Relaxed point defects in PbTiO4 (I41md)

Each is one defect in a periodic cell, named by the atoms that it adds and removes. Nearby atoms may have rearranged, and its site needn't be the most stable one. Unless it was free, the lattice is the bulk crystal's, which may come from another functional.

Ti in place of one O atom (O47Pb12Ti13, charge +3, atomic moments summing to 0.9 μB), loosely relaxed in r2SCAN:
72
Lattice="6.7447 -6.7447 0 3.3723 -3.3723 9.6153 -3.3723 -10.117 3.2051" pbc="T T T"
O 4.679 -10.268 1.394
Ti 3.486 -6.646 1.548
O 2.09 -3.325 1.523
O 5.401 -6.618 1.632
Pb 0.02 -3.356 1.643
O 1.337 -6.828 1.798
O 3.617 -14.909 2.936
O 3.492 -8.128 2.927
O 3.416 -12.288 3.09
O 3.351 -5.55 3.073
Pb 3.504 -10.215 3.196
Ti 0.03 -6.613 3.223
Pb 3.425 -3.426 3.222
O 0.006 -11.46 3.435
O 6.523 -8.704 3.358
O -0.018 -4.655 3.368
O -0.073 -8.699 3.495
Pb 3.333 -13.757 4.726
O 1.263 -13.593 4.67
O 5.391 -13.38 4.657
Pb 3.312 -7.058 4.698
O 1.255 -6.69 4.652
Ti -0.004 -10.153 4.799
Ti 6.677 -9.955 4.847
O 2.093 -10.042 4.868
O 2.056 -3.256 4.854
O -2.068 -10.187 4.952
O 4.736 -10.045 5
O 5.358 -6.427 4.957
O 0.036 -8.768 6.218
O 6.893 -8.688 6.229
O 0.209 -11.396 6.3
O 6.817 -11.334 6.262
Ti 3.301 -10.11 6.346
Ti 3.402 -16.867 6.415
Pb 6.632 -13.416 6.387
O 3.262 -12.149 6.425
O 3.137 -5.546 6.523
Ti 4.903 -5.289 6.512
O 3.359 -14.842 6.586
O 3.302 -8.129 6.55
O 4.773 -16.988 7.586
Ti 3.385 -13.274 7.806
O 4.676 -10.217 7.793
O 2.209 -10.093 7.924
O 8.828 -10.071 7.878
Pb 0.142 -9.987 7.939
Pb 6.73 -9.973 7.963
O 5.395 -6.365 7.971
O 1.215 -6.929 8.144
Ti 3.058 -6.939 8.072
O 5.292 -13.505 8.154
O 1.408 -13.785 8.332
O 3.298 -12.244 9.371
O 3.222 -5.546 9.441
O 3.506 -8.05 9.458
Pb 4.091 -16.546 9.645
Ti 6.657 -13.336 9.635
Ti -0.243 -13.186 9.568
Pb 3.58 -10.148 9.619
Pb 3.425 -3.496 9.583
O 6.578 -15.619 9.745
O 6.729 -11.457 9.689
O -0.009 -11.402 9.696
O 6.547 -8.767 9.736
O 1.225 -13.808 10.844
O 5.526 -13.58 11.071
Ti 6.97 -16.807 11.238
Pb 3.406 -13.254 11.347
O 2.098 -10.058 11.261
O 4.792 -17.011 11.667
Ti 3.349 -16.791 12.773

Pb in place of one O atom (O47Pb13Ti12, charge +2), loosely relaxed in r2SCAN:
72
Lattice="6.7447 -6.7447 0 3.3723 -3.3723 9.6153 -3.3723 -10.117 3.2051" pbc="T T T"
O 4.623 -10.177 1.427
O 2.071 -3.311 1.504
Ti 3.441 -6.639 1.558
Pb -0.016 -3.262 1.62
O 5.4 -6.658 1.669
O 1.321 -6.84 1.762
O 3.507 -14.808 2.976
O 3.409 -8.06 3.008
O 3.566 -12.189 3.089
O 3.342 -5.498 3.058
Pb 3.285 -10.125 3.164
Ti 0.02 -6.626 3.244
Pb 3.345 -3.394 3.233
O -0.066 -11.362 3.298
Ti 6.698 -6.709 3.253
O -0.041 -4.709 3.274
O 6.626 -8.756 3.384
O -0.004 -8.675 3.518
O 5.399 -13.468 4.636
O 1.276 -6.657 4.644
Pb 3.302 -13.637 4.743
O 1.235 -13.479 4.722
O 5.452 -6.691 4.71
Ti -0.132 -10.227 4.806
Ti 6.548 -10.148 4.762
Pb 3.343 -6.873 4.762
O -2.069 -10.138 4.908
O 2.024 -10.116 4.927
O 4.644 -10.108 4.892
O 1.981 -3.315 4.941
O 0.1 -8.82 6.211
O 6.715 -11.509 6.261
O 0.058 -11.389 6.281
Ti 3.3 -10.046 6.32
O 6.552 -9.101 6.271
Ti 3.197 -3.211 6.339
Pb 6.664 -13.542 6.392
O 3.376 -12.085 6.384
O 3.45 -5.415 6.478
O 3.299 -14.754 6.608
O 3.315 -8.093 6.559
O 4.768 -16.795 7.543
Ti 3.424 -13.195 7.781
O 8.799 -10.088 7.828
O 2.168 -10.167 7.897
O 4.616 -10.212 7.853
Pb 6.69 -10.304 8.042
Pb 0.119 -10.015 7.96
Ti 3.335 -6.815 8.041
O 1.288 -6.793 8.147
O 5.303 -13.518 8.157
O 1.342 -13.441 8.166
O 5.368 -6.675 8.172
O 3.352 -12.24 9.434
O 3.258 -5.458 9.428
O 3.37 -7.988 9.483
Pb 2.266 -15.276 9.624
Ti 6.765 -13.468 9.585
Pb 3.493 -10.073 9.625
Pb 3.393 -3.393 9.58
Pb 4.232 -17.397 9.677
O 6.732 -15.558 9.743
O -0.16 -11.411 9.696
O 6.655 -8.828 9.714
O 6.72 -11.534 9.781
O 5.381 -13.627 11.035
O 1.317 -13.488 11.014
Ti 6.925 -16.736 11.274
O 2.084 -10.184 11.273
Pb 3.403 -13.047 11.369
O 4.86 -16.778 11.77
Ti 3.344 -16.767 12.762

Pb in place of one O atom (O47Pb13Ti12, charge +4), loosely relaxed in r2SCAN:
72
Lattice="6.7447 -6.7447 0 3.3723 -3.3723 9.6153 -3.3723 -10.117 3.2051" pbc="T T T"
O 2.062 -3.284 1.434
O 4.622 -10.131 1.495
Ti 3.447 -6.614 1.615
Pb -0.015 -3.205 1.613
O 1.318 -6.793 1.755
O 5.402 -6.608 1.772
O 3.374 -14.762 2.932
O 3.376 -8.026 3.013
O 3.321 -12.193 3.07
O 3.281 -5.436 3.083
Pb 3.201 -10.106 3.161
Pb 3.301 -3.32 3.207
O -0.02 -11.367 3.268
Ti 6.73 -6.751 3.293
Ti 0.075 -6.634 3.253
O 0.005 -4.642 3.3
O 6.708 -8.712 3.421
O -0.056 -8.651 3.49
O 5.38 -13.347 4.6
O 1.212 -13.489 4.653
Ti 6.443 -10.198 4.745
O 1.27 -6.65 4.688
O 5.435 -6.664 4.654
Pb 3.291 -13.652 4.752
Ti -0.164 -10.245 4.775
Pb 3.346 -6.851 4.776
O -2.106 -10.179 4.92
O 1.969 -10.062 4.943
O 4.61 -10.119 4.865
O 2.077 -3.196 5.037
O 6.736 -11.407 6.214
O -0.088 -8.782 6.172
O -0.008 -11.33 6.322
Ti 3.229 -10.041 6.335
O 6.359 -8.891 6.307
Ti 3.544 -3.591 6.319
Pb 6.602 -13.479 6.374
O 3.299 -12.09 6.387
O 3.484 -5.443 6.491
O 3.481 -14.784 6.616
O 3.308 -8.086 6.554
O 8.77 -9.959 7.742
Ti 3.436 -13.204 7.778
O 4.577 -10.269 7.858
O 2.139 -10.109 7.883
Pb 0.087 -9.842 7.946
O 4.672 -16.815 8.026
O 1.437 -13.627 8.137
Pb 6.637 -10.31 8.052
O 1.239 -6.76 8.091
Ti 3.304 -6.83 8.056
O 5.324 -13.401 8.166
O 5.269 -6.716 8.234
O 3.268 -12.248 9.449
O 3.155 -5.412 9.418
O 3.28 -7.983 9.499
Ti 6.687 -6.799 9.493
Pb 4.831 -18.256 9.649
Ti 6.81 -13.417 9.609
Pb 3.463 -10.076 9.63
Pb 10.052 -10.09 9.584
Pb 2.812 -15.728 9.681
O 0.149 -11.344 9.684
O 6.683 -8.793 9.702
O 6.799 -15.455 9.76
O 6.795 -11.466 9.813
O 1.314 -13.569 11.043
O 5.374 -13.545 10.989
Ti 7.002 -16.658 11.239
O 4.615 -16.853 11.273
O 2.095 -10.077 11.326
Pb 3.37 -13.097 11.363

Pb in place of one O atom (O47Pb13Ti12, charge +6), loosely relaxed in r2SCAN:
72
Lattice="6.7447 -6.7447 0 3.3723 -3.3723 9.6153 -3.3723 -10.117 3.2051" pbc="T T T"
O 2.068 -3.313 1.362
Ti 3.209 -6.816 1.497
Pb -0.051 -3.617 1.538
O 4.658 -10.02 1.556
O 1.358 -6.799 1.685
O 5.52 -6.497 1.866
O 3.209 -12.012 2.754
O 3.493 -14.597 3.094
Pb 3.13 -9.936 3.146
O 3.568 -7.9 3.076
O 3.183 -5.289 3.053
Pb 3.342 -16.708 3.24
Ti 0.148 -13.509 3.229
Ti 6.988 -7.201 3.156
Ti -0.017 -6.886 3.154
O 6.903 -8.991 3.312
O -0.011 -8.82 3.331
O 0.202 -11.485 3.416
O 0.083 -4.758 3.352
Pb 2.573 -3.119 3.353
O 5.549 -6.428 4.468
Pb 3.647 -12.848 4.565
O 1.336 -6.843 4.625
O 5.601 -13.483 4.668
O 1.494 -13.432 4.688
Ti 0.077 -10.115 4.809
Pb 3.373 -6.655 4.813
O 4.501 -10.62 4.919
Ti 6.55 -10.397 4.901
O -2.004 -10.226 4.924
O 2.039 -9.953 4.997
O 1.774 -3.362 5.229
O 6.274 -8.884 6.158
Pb 1.837 -14.812 6.284
O 0.037 -11.363 6.279
O -0.092 -8.833 6.29
O 6.685 -11.486 6.36
Ti 3.47 -9.759 6.418
Pb 0.223 -6.804 6.427
Pb 6.739 -6.818 6.381
O 3.571 -13.656 6.539
O 3.558 -7.962 6.531
O 3.405 -5.366 6.535
O 2.189 -10.189 7.718
O 4.673 -16.936 7.854
O 4.649 -10.388 7.857
O 8.836 -9.998 7.879
O 1.011 -13.567 7.953
Pb 0.088 -10.06 8.015
Pb 6.747 -10.031 8.021
Ti 3.539 -6.476 8.09
O 5.641 -13.369 8.211
O 1.475 -6.741 8.175
O 5.513 -6.564 8.161
Ti 3.859 -13.358 8.366
O 3.512 -8.039 9.345
O 3.43 -14.786 9.407
Ti 0.063 -13.457 9.598
Ti 6.983 -13.543 9.63
O 3.19 -12.178 9.582
Pb 3.322 -10.101 9.586
O 3.355 -5.391 9.561
O 6.854 -15.484 9.707
O 0.097 -11.437 9.687
O 6.882 -11.386 9.764
O 6.784 -8.715 9.797
O 5.408 -13.326 10.946
O 1.255 -13.529 11.113
Ti 6.717 -16.952 11.157
O 4.726 -16.989 11.266
Pb 3.34 -13.628 11.292
O 2.074 -10.032 11.354

Pb in place of one O atom (O47Pb13Ti12, charge -2), loosely relaxed in r2SCAN:
72
Lattice="6.7447 -6.7447 0 3.3723 -3.3723 9.6153 -3.3723 -10.117 3.2051" pbc="T T T"
O 4.755 -10.137 1.491
O 2.076 -3.543 1.539
Pb 0.034 -3.744 1.557
O 5.457 -6.615 1.72
Ti 3.299 -6.472 1.755
O 1.453 -6.488 2.024
O 3.456 -8.017 2.926
O 3.399 -14.836 2.968
Ti 6.783 -7.131 3.114
O 3.447 -12.189 3.174
Pb 3.36 -10.113 3.207
O 6.82 -8.957 3.181
Ti 0.079 -13.471 3.267
O -0.03 -8.798 3.252
Ti -0.105 -6.856 3.296
O 3.614 -5.397 3.326
Pb 3.168 -3.255 3.267
O -0.168 -4.791 3.435
O 0.009 -11.531 3.652
O 5.559 -6.956 4.517
O 1.409 -6.785 4.596
Pb 3.34 -13.748 4.766
O 1.234 -13.649 4.829
O 5.519 -13.578 4.779
Ti 6.576 -10.226 4.819
Ti -0.09 -10.053 4.755
O 1.998 -9.835 4.849
Pb 3.483 -7.091 4.831
O -2.036 -10.02 4.852
O 4.679 -9.855 4.851
O 1.779 -3.355 4.951
O 3.263 -11.943 5.984
O 6.596 -11.504 6.245
O 0.013 -11.285 6.261
O 0.069 -8.751 6.27
Ti 3.163 -10.082 6.356
O 6.618 -8.943 6.361
Pb 0.534 -6.732 6.459
O 3.413 -5.624 6.459
O 3.537 -14.393 6.75
O 3.476 -8.185 6.664
Ti 4.252 -12.689 7.453
O 4.707 -16.856 7.564
O 4.589 -10.693 7.653
O 2.067 -10.19 7.832
O 8.648 -10.289 7.925
Pb 0.008 -9.98 7.986
O 5.812 -13.477 8.087
Pb 6.582 -10.138 8.077
Ti 3.617 -6.708 8.072
O 0.887 -13.011 8.217
O 1.574 -6.667 8.287
O 5.518 -6.647 8.267
Pb 2.166 -14.754 8.551
O 3.397 -12.751 8.954
O 3.5 -8.168 9.344
Pb 10.059 -10.187 9.586
O 3.523 -5.515 9.573
Pb 3.799 -16.986 9.694
Ti 6.882 -13.293 9.684
Ti -0.362 -13.094 9.671
Pb 3.449 -10.418 9.734
O 6.684 -8.788 9.735
O 6.805 -15.513 9.763
O 6.689 -11.401 9.815
O -0.467 -11.25 9.8
O 1.025 -13.38 10.87
O 5.592 -13.492 11.029
Pb 3.36 -13.808 11.238
Ti 6.837 -16.668 11.289
O 1.967 -10.071 11.509
O 4.852 -16.732 11.736

Pb in place of one O atom (O47Pb13Ti12, charge +3, atomic moments summing to 0.9 μB), loosely relaxed in r2SCAN:
72
Lattice="6.7447 -6.7447 0 3.3723 -3.3723 9.6153 -3.3723 -10.117 3.2051" pbc="T T T"
O 4.625 -10.179 1.435
O 2.073 -3.31 1.498
Ti 3.446 -6.643 1.564
Pb -0.016 -3.244 1.623
O 5.414 -6.658 1.689
O 1.325 -6.844 1.769
O 3.48 -14.808 2.96
O 3.411 -8.061 3.014
O 3.511 -12.206 3.074
O 3.337 -5.495 3.058
Pb 3.298 -10.13 3.171
Ti 0.027 -6.629 3.246
Pb 3.386 -3.392 3.218
O -0.081 -11.364 3.292
Ti 6.671 -6.717 3.257
O -0.038 -4.691 3.278
O 6.647 -8.744 3.399
O -0.029 -8.667 3.52
O 5.393 -13.438 4.631
Pb 3.301 -13.651 4.742
O 1.24 -13.477 4.672
O 1.261 -6.65 4.655
O 5.442 -6.69 4.701
Ti -0.128 -10.228 4.807
Ti 6.566 -10.167 4.758
Pb 3.329 -6.872 4.764
O -2.067 -10.143 4.944
O 2.028 -10.107 4.925
O 4.67 -10.108 4.904
O 1.996 -3.331 4.929
O 0.072 -8.815 6.209
O 6.73 -11.474 6.25
O 0.054 -11.386 6.291
Ti 3.307 -10.05 6.316
O 6.581 -9.028 6.281
Ti 3.187 -3.26 6.333
Pb 6.638 -13.526 6.392
O 3.364 -12.089 6.381
O 3.445 -5.413 6.478
O 3.318 -14.766 6.605
O 3.305 -8.09 6.559
O 4.753 -16.784 7.665
Ti 3.423 -13.196 7.778
O 4.636 -10.215 7.839
O 8.811 -10.095 7.83
O 2.191 -10.171 7.899
Pb 6.704 -10.285 8.047
Pb 0.145 -9.999 7.954
Ti 3.268 -6.832 8.044
O 1.273 -6.791 8.135
O 1.364 -13.482 8.171
O 5.307 -13.5 8.156
O 5.345 -6.692 8.186
O 3.355 -12.244 9.436
O 3.251 -5.453 9.431
O 3.351 -7.988 9.488
Ti 6.645 -6.661 9.548
Pb 2.265 -15.316 9.642
Ti 6.751 -13.458 9.601
Pb 3.529 -10.072 9.619
Pb 4.318 -17.425 9.679
O 6.732 -15.558 9.74
O -0.202 -11.414 9.685
O 6.65 -8.823 9.719
O 6.73 -11.526 9.783
O 5.387 -13.616 11.035
O 1.333 -13.506 11.001
Ti 6.968 -16.737 11.258
O 2.094 -10.178 11.263
Pb 3.41 -13.04 11.372
O 4.809 -16.782 11.66
Pb 0.05 -13.509 12.79
